Relaxed crystal structures

KCuH2 (R-3m), relaxed in r2SCAN:
{"group": "R-3m", "cell": {"a": 4.206, "c": 15.941}, "sites": [["K", "3a", 0, 0, 0], ["Cu", "3b", 0, 0, 0.5], ["H", "6c", 0, 0, 0.4048]]}

RbCuH2 (C2/c), relaxed in r2SCAN:
{"group": "C2/c", "cell": {"a": 6.139, "b": 10.356, "c": 4.663, "beta": 109.99}, "sites": [["Rb", "4e", 0, 0.3431, 0.25], ["Cu", "4e", 0, 0.9962, 0.25], ["H", "8f", 0.1571, 0.0825, 0.0751]]}

RbKCu2H4 (C2), relaxed in r2SCAN:
{"group": "C2", "cell": {"a": 6.009, "b": 10.148, "c": 4.649, "beta": 110.05}, "sites": [["K", "2a", 0, 0.3435, 0], ["Rb", "2b", 0, 0.6564, 0.5], ["Cu", "2a", 0, 0.9936, 0], ["Cu", "2b", 0, 0.0002, 0.5], ["H", "4c", 0.1573, 0.0824, 0.8255], ["H", "4c", 0.8357, 0.9141, 0.6743]]}

RbCuH2 (Immm), relaxed in r2SCAN:
{"group": "Immm", "cell": {"a": 4.654, "b": 5.927, "c": 10.038}, "sites": [["Rb", "4i", 0, 0, 0.3235], ["Cu", "4e", 0.2497, 0, 0], ["H", "4g", 0, 0.2107, 0], ["H", "4j", 0.5, 0, 0.1243]]}

RbKCu2H4 (Imm2), relaxed in r2SCAN:
{"group": "Imm2", "cell": {"a": 4.641, "b": 5.812, "c": 9.814}, "sites": [["Rb", "2a", 0, 0, 0.327], ["K", "2a", 0, 0, 0.681], ["Cu", "4c", 0.2497, 0, 0.0008], ["H", "4d", 0, 0.2147, 0.0025], ["H", "2b", 0, 0.5, 0.6271], ["H", "2b", 0, 0.5, 0.3728]]}

RbKCu2H4 (P2/c), relaxed in r2SCAN:
{"group": "P2/n", "cell": {"a": 6.007, "b": 10.133, "c": 4.649, "beta": 110.14}, "sites": [["Rb", "2f", 0.75, 0.0955, 0.25], ["K", "2e", 0.75, 0.4087, 0.75], ["Cu", "2f", 0.75, 0.7375, 0.25], ["Cu", "2e", 0.75, 0.744, 0.75], ["H", "4g", 0.9095, 0.826, 0.0749], ["H", "4g", 0.5874, 0.6576, 0.923]]}
